Relaxed crystal structures

Sc5Ge4 (Pnma), relaxed in r2SCAN:
{"group": "Pnma", "cell": {"a": 7.162, "b": 13.773, "c": 7.228}, "sites": [["Sc", "4c", 0.2128, 0.25, 0.0025], ["Sc", "8d", 0.0332, 0.1009, 0.6762], ["Sc", "8d", 0.1204, 0.6191, 0.8384], ["Ge", "4c", 0.08, 0.25, 0.3801], ["Ge", "4c", 0.3406, 0.25, 0.6412], ["Ge", "8d", 0.2199, 0.0434, 0.0312]]}

Sc5Ni4Ge6 (Immm), relaxed in r2SCAN:
{"group": "Immm", "cell": {"a": 3.95, "b": 9.284, "c": 13.197}, "sites": [["Sc", "2a", 0, 0, 0], ["Sc", "4h", 0, 0.1707, 0.5], ["Sc", "4i", 0, 0, 0.2705], ["Ni", "8l", 0, 0.2689, 0.1733], ["Ge", "4j", 0.5, 0, 0.406], ["Ge", "8l", 0, 0.3642, 0.3499]]}

ScVGe (I4/mmm), relaxed in r2SCAN:
{"group": "I4/mmm", "cell": {"a": 3.858, "c": 14.304}, "sites": [["Sc", "4e", 0, 0, 0.1692], ["V", "4c", 0, 0.5, 0], ["Ge", "4e", 0, 0, 0.3696]]}

ScVGe (I4/mmm), relaxed in PBEsol:
{"group": "I4/mmm", "cell": {"a": 3.709, "c": 14.426}, "sites": [["Sc", "4e", 0, 0, 0.1741], ["V", "4c", 0, 0.5, 0], ["Ge", "4e", 0, 0, 0.3727]]}

Sc5Pt4Ge6 (Immm), relaxed in r2SCAN:
{"group": "Immm", "cell": {"a": 4.063, "b": 9.683, "c": 13.355}, "sites": [["Sc", "2a", 0, 0, 0], ["Sc", "4h", 0, 0.1702, 0.5], ["Sc", "4i", 0, 0, 0.2714], ["Pt", "8l", 0, 0.2667, 0.1669], ["Ge", "4j", 0.5, 0, 0.4087], ["Ge", "8l", 0, 0.3737, 0.3566]]}

ScGe2 (Cmcm), relaxed in PBEsol:
{"group": "Cmcm", "cell": {"a": 3.859, "b": 14.653, "c": 3.773}, "sites": [["Sc", "4c", 0, 0.1009, 0.25], ["Ge", "4c", 0, 0.4409, 0.25], ["Ge", "4c", 0, 0.7491, 0.25]]}
